Relaxed surfaces of Zn2HgMgSe4 (I-4)

Miller indices refer to the conventional cell with roughly a = 5.8 Å, c = 11.5 Å. A slab's termination, or an adsorbate's site, needn't be the most stable one. Unless it was free, the lattice is the bulk crystal's, which may come from another functional.

A (001) slab (3 Hg, 3 Mg, 12 Se and 6 Zn atoms), relaxed in r2SCAN+rVV10 with the first 14 atoms held:
24
Lattice="5.817 0 0 0 5.817 0 0 0 31.5489" pbc="T T F"
Se 4.319 1.579 11.427
Se 1.498 4.238 11.427
Hg 0 0 12.903
Zn 2.909 2.909 12.903
Se 1.579 1.498 14.379
Se 4.238 4.319 14.379
Zn 2.909 0 15.774
Mg 0 2.909 15.774
Se 4.407 1.33 17.17
Se 1.41 4.487 17.17
Zn 0 0 18.646
Hg 2.909 2.909 18.646
Se 1.33 1.41 20.122
Se 4.487 4.407 20.122
Zn 0 0 8.379
Se 1.531 1.632 8.506
Se 4.286 4.185 8.506
Mg 2.909 0 9.986
Zn 0 2.909 9.996
Mg 2.909 0 21.573
Zn 0 2.909 21.557
Se 4.156 1.774 23.037
Se 1.661 4.043 23.037
Hg 0 0 23.279

A (110) slab (6 Hg, 6 Mg, 24 Se and 12 Zn atoms), relaxed in r2SCAN+rVV10:
48
Lattice="8.2265 0 0 0 11.4859 0 0 0 26.6598" pbc="T T F"
Se 4.273 4.731 6.742
Se 0.253 10.35 6.813
Zn 1.115 8.637 7.929
Mg 4.126 2.711 7.999
Zn 4.198 5.843 8.761
Se 6.004 7.524 8.936
Zn 8.144 11.393 8.882
Se 1.995 1.558 9.03
Se 6.127 1.404 9.089
Se 1.978 7 9.284
Hg 7.664 5.838 9.706
Hg 3.943 0.067 9.836
Se 4.113 4.359 10.968
Se 8.151 10.111 11.048
Zn 2.214 2.83 11.094
Zn 6.253 8.548 11.107
Mg 6.09 2.733 11.282
Mg 1.902 8.505 11.338
Se 0.077 4.056 11.381
Se 4.143 9.74 11.566
Se 2.213 1.421 13.143
Se 6.356 7.16 13.166
Zn 0.02 5.631 13.27
Hg 4.127 5.666 13.286
Zn 4.094 11.374 13.39
Hg 8.213 11.409 13.374
Se 5.984 1.417 13.494
Se 1.9 7.164 13.516
Se 8.197 3.997 15.094
Mg 2.211 2.762 15.321
Se 4.036 9.799 15.279
Mg 6.25 8.476 15.378
Zn 6.087 2.805 15.553
Se 4.189 4.368 15.612
Zn 1.899 8.573 15.566
Se 0 10.102 15.691
Hg 0.171 5.81 16.824
Hg 4.676 0.095 16.954
Se 2.135 1.257 17.376
Se 6.213 7.147 17.571
Se 2.119 7.301 17.63
Se 6.336 1.781 17.724
Zn 4.195 5.65 17.778
Zn 8.142 0.1 17.899
Zn 2.998 2.894 18.731
Mg 8.214 8.454 18.661
Se 3.86 4.607 19.847
Se 8.067 10.474 19.917

A (102) slab (5 Hg, 5 Mg, 20 Se and 10 Zn atoms), relaxed in r2SCAN+rVV10 with the first 8 atoms held:
40
Lattice="5.817 0 0 0 16.3486 0 0 0 22.6688" pbc="T T F"
Se 1.41 0.091 11.247
Se 1.579 4.064 11.247
Zn 2.909 2.017 11.306
Zn 2.909 6.105 11.306
Mg 2.909 10.192 11.306
Se 1.33 12.176 11.308
Hg 2.909 14.279 11.306
Se 1.498 8.087 11.422
Se 1.564 8.218 6.849
Se 1.3 4.302 6.956
Se 1.228 16.326 7.026
Se 1.316 12.174 7.109
Mg 2.545 14.287 7.644
Hg 2.499 2.14 7.672
Zn 2.528 6.202 7.662
Zn 2.546 10.229 7.653
Hg 0.163 8.199 9.068
Zn 0.078 -0.001 9.154
Mg 0.02 4.117 9.166
Se 4.348 10.316 9.206
Zn 0.05 12.25 9.174
Se 4.531 14.307 9.189
Se 4.272 6.132 9.28
Se 4.454 1.976 9.39
Se 4.272 1.964 13.336
Se 4.363 6.164 13.286
Se 4.533 10.164 13.29
Zn 0.046 8.104 13.437
Mg 0.03 16.305 13.446
Hg 0.162 4.036 13.546
Zn 0.064 12.2 13.456
Se 4.434 14.18 13.474
Hg 2.518 10.139 14.942
Zn 2.524 14.263 14.897
Zn 2.536 1.928 14.963
Mg 2.548 6.031 15.02
Se 1.295 12.339 15.541
Se 1.164 8.036 15.591
Se 1.445 16.268 15.564
Se 1.494 3.89 15.8

A (103) slab (8 Hg, 8 Mg, 32 Se and 16 Zn atoms), relaxed in r2SCAN+rVV10 with the first 22 atoms held:
64
Lattice="10.8433 0 0 3.1206 11.2077 0 0 0 27.1124" pbc="T T F"
Se 4.523 0.121 11.5
Se 6.084 5.725 11.5
Zn 7.644 3.91 11.957
Zn 9.204 9.514 11.957
Se 9.873 4.753 12.459
Se 11.434 10.357 12.459
Mg 11.505 2.835 12.757
Mg 13.065 8.439 12.757
Se 2.959 3.834 13.147
Se 4.52 9.438 13.147
Hg 4.523 1.76 13.556
Hg 6.083 7.364 13.556
Se 6.977 2.632 13.921
Se 8.537 8.235 13.921
Zn 8.384 0.685 14.356
Zn 9.945 6.289 14.356
Se 10.686 1.424 14.698
Se 12.246 7.028 14.698
Zn 2.963 5.213 15.155
Zn 4.523 10.817 15.155
Se 3.632 0.453 15.657
Se 5.192 6.057 15.657
Se 6.986 5.66 7.243
Se 5.599 0.2 7.325
Se 10.829 4.435 8.007
Se 12.353 10.148 7.976
Hg 6.714 10.216 8.043
Zn 8.45 4.224 8.25
Zn 10.067 9.717 8.411
Se 3.747 3.638 9.002
Zn 1.484 3.029 9.176
Zn 2.685 8.538 9.153
Mg 6.851 6.879 9.339
Se 5.117 8.898 9.376
Mg 5.276 1.695 9.5
Se 7.659 2.569 9.91
Se 9.132 8.133 9.929
Hg 10.669 5.908 10.146
Hg 9.14 0.418 10.231
Se 0.792 1.295 10.691
Se 2.305 6.865 10.749
Zn 3.839 4.862 11.059
Zn 5.353 10.605 11.214
Mg 8.425 9.769 15.912
Mg 6.731 4.067 16.074
Se 9.14 5.056 16.319
Se 10.757 10.687 16.365
Hg 10.724 2.934 16.931
Hg 12.309 8.527 16.94
Se 3.953 9.486 17.121
Se 2.33 3.949 17.175
Zn 3.843 2.027 17.604
Zn 5.208 7.319 17.746
Se 7.668 8.114 17.766
Zn 7.744 1.286 17.931
Zn 9.633 6.659 17.977
Se 6.025 2.861 18.18
Mg 0.693 0.186 18.763
Mg 2.576 5.831 18.925
Se 9.723 1.85 19.115
Hg 6.996 10.092 19.072
Se 11.441 7.425 19.182
Se 2.898 1.022 19.739
Se 4.655 6.648 19.874

A (001) slab (4 Hg, 4 Mg, 16 Se and 8 Zn atoms), relaxed in r2SCAN+rVV10 with the first 10 atoms held:
32
Lattice="5.817 0 0 0 5.817 0 0 0 37.2918" pbc="T T F"
Zn 2.909 0 15.774
Mg 0 2.909 15.774
Se 4.407 1.33 17.17
Se 1.41 4.487 17.17
Zn 0 0 18.646
Hg 2.909 2.909 18.646
Se 1.33 1.41 20.122
Se 4.487 4.407 20.122
Mg 2.909 0 21.517
Zn 0 2.909 21.517
Zn 0 0 8.315
Se 1.536 1.63 8.437
Se 4.281 4.188 8.437
Mg 2.909 0 9.928
Zn 0 2.909 9.917
Se 4.346 1.567 11.36
Se 1.471 4.25 11.36
Zn 2.909 2.909 12.813
Hg 0 0 12.917
Se 1.611 1.516 14.357
Se 4.206 4.301 14.357
Se 4.323 1.588 22.937
Se 1.494 4.229 22.937
Zn 2.909 2.909 24.421
Hg 0 0 24.455
Se 1.603 1.511 25.933
Se 4.214 4.307 25.933
Zn 2.909 0 27.375
Mg 0 2.909 27.374
Se 4.573 1.137 28.848
Se 1.244 4.68 28.848
Hg 2.909 2.909 29.089

A (102) slab (8 Hg, 8 Mg, 32 Se and 16 Zn atoms), relaxed in r2SCAN+rVV10 with the first 29 atoms held:
64
Lattice="5.817 0 0 0 16.3486 0 0 0 28.7991" pbc="T T F"
Zn 2.909 2.017 11.306
Zn 2.909 6.105 11.306
Mg 2.909 10.192 11.306
Se 1.33 12.176 11.308
Hg 2.909 14.279 11.306
Se 1.498 8.087 11.422
Hg 0 4.035 13.349
Se 4.319 6.195 13.29
Zn 0 8.122 13.349
Se 4.487 10.169 13.29
Zn 0 12.209 13.349
Mg 0 16.296 13.349
Se 4.238 1.932 13.352
Se 4.407 14.192 13.465
Se 1.41 12.3 15.334
Se 1.579 16.273 15.334
Zn 2.909 1.965 15.393
Mg 2.909 6.052 15.393
Se 1.33 8.037 15.395
Hg 2.909 10.139 15.393
Zn 2.909 14.226 15.393
Se 1.498 3.948 15.509
Se 4.319 2.056 17.377
Zn 0 3.982 17.436
Se 4.487 6.029 17.377
Zn 0 8.07 17.436
Mg 0 12.157 17.436
Se 4.238 14.141 17.439
Hg 0 16.244 17.436
Se 1.56 8.228 6.85
Se 1.312 4.312 6.912
Se 1.219 16.331 6.982
Se 1.311 12.177 7.106
Hg 2.489 2.142 7.649
Mg 2.531 14.297 7.631
Zn 2.528 6.208 7.651
Zn 2.546 10.237 7.655
Zn 0.056 0.007 9.099
Mg 0.016 4.122 9.11
Hg 0.167 8.201 9.073
Se 4.347 10.321 9.211
Zn 0.049 12.256 9.172
Se 4.52 14.309 9.175
Se 4.269 6.137 9.274
Se 4.442 1.985 9.372
Se 1.384 0.105 11.187
Se 1.571 4.07 11.186
Se 4.392 10.038 17.617
Se 1.447 8.121 19.426
Se 1.62 12.122 19.428
Se 1.363 3.923 19.461
Mg 2.941 1.916 19.576
Zn 2.943 10.059 19.626
Zn 2.975 14.159 19.585
Se 1.526 16.139 19.606
Hg 3.074 5.997 19.673
Zn 5.432 16.224 21.028
Zn 5.445 3.889 21.09
Hg 5.417 12.09 21.078
Mg 5.447 7.99 21.161
Se 4.354 1.882 21.695
Se 4.204 14.299 21.671
Se 4.072 9.994 21.77
Se 4.395 5.845 21.933
